Relaxed structures: In0.125Ga0.875As/Al0.75Ga0.25As0.75Sb0.25 on GaAs(001)

Each layer is strained to the substrate's lattice, and an alloy is one quasirandom cell.

A superlattice of the two layers (Al18As43Ga26In4Sb5), relaxed in r2SCAN:
96
Lattice="7.9917 0 0 0 7.9917 0 0 0 34.9862" pbc="T T T"
Ga 0.015 4.025 0.634
Ga 3.976 4.032 0.667
In 0.043 7.978 0.67
Ga 3.941 7.96 0.709
As 6.001 4.097 2.034
As 1.988 4.008 2.127
As 5.906 7.891 2.119
As 2.074 0.001 2.261
Ga 2.011 2.033 3.612
In 5.984 2.019 3.576
Ga 2.005 5.97 3.617
Ga 5.983 5.976 3.592
As 4 5.975 5.038
As 7.985 5.989 5.027
As 0.083 2.003 5.098
As 3.916 2.011 5.116
Ga 0.012 4.01 6.484
Ga 3.987 4.009 6.481
Ga 0.014 7.978 6.48
Ga 3.984 7.974 6.478
As 5.994 0 7.897
As 2.013 4.009 7.897
As 5.982 3.996 7.877
As 2.001 7.98 7.917
Ga 2.016 2.013 9.316
Ga 5.98 2.015 9.313
Ga 2.014 5.981 9.314
Ga 5.98 5.978 9.31
As 0.002 2.089 10.696
As 0.011 5.907 10.676
As 4 1.999 10.776
As 3.987 5.992 10.754
Ga 0.026 4.012 12.195
Ga 3.985 4.01 12.198
In 0.011 7.983 12.203
Ga 3.993 7.977 12.191
As 6.001 4.082 13.582
As 2.101 0.005 13.719
As 2.008 3.993 13.671
As 5.898 7.904 13.681
Ga 2.034 1.993 15.124
Ga 2.024 5.999 15.11
Ga 5.975 5.967 15.134
In 5.985 2.026 15.153
As 0.016 6.013 16.527
As 0.12 1.974 16.629
As 3.984 5.984 16.581
As 3.9 1.999 16.678
Al 0.115 4.02 17.945
Ga 3.901 4.016 18.025
Al 0.015 7.963 18.034
Ga 3.985 7.965 18.059
As 1.977 4.022 19.503
Sb 6.017 4.001 19.497
As 1.988 7.96 19.481
As 6.008 7.98 19.487
Al 1.986 1.985 20.87
Al 2.001 6.001 20.935
Al 6.006 1.895 21.016
Al 5.998 6.091 21.044
As 3.944 1.983 22.334
As 0.055 1.981 22.386
As 0.048 6.007 22.413
As 3.957 6.011 22.407
Al 0.118 0.005 23.828
Ga 3.905 0.036 23.809
Al 0.099 3.988 23.819
Al 3.904 3.964 23.779
As 2.016 0.024 25.332
Sb 5.987 0.014 25.349
As 2.02 3.968 25.335
Sb 5.977 3.971 25.353
Al 2.077 6.009 26.714
Al 2.002 1.978 26.81
Ga 5.995 1.991 27.014
Al 5.867 5.99 26.959
As 0.066 1.964 28.345
As 3.937 1.972 28.33
Sb 0.052 6.016 28.355
As 3.898 6.024 28.352
Ga 3.884 3.987 29.709
Ga 3.953 0.018 29.831
Al 0.125 3.884 29.825
Al 0.014 0.1 29.927
As 2.01 0.035 31.338
As 5.959 0.03 31.298
As 2.044 3.965 31.3
Sb 5.948 3.982 31.254
Al 2.017 5.983 32.689
Al 5.934 1.928 32.838
Al 2.044 2.015 32.777
Al 5.959 6.081 32.787
As 0.009 2.082 34.137
As 0.027 5.924 34.087
As 3.949 6.016 34.199
As 3.971 1.98 34.295
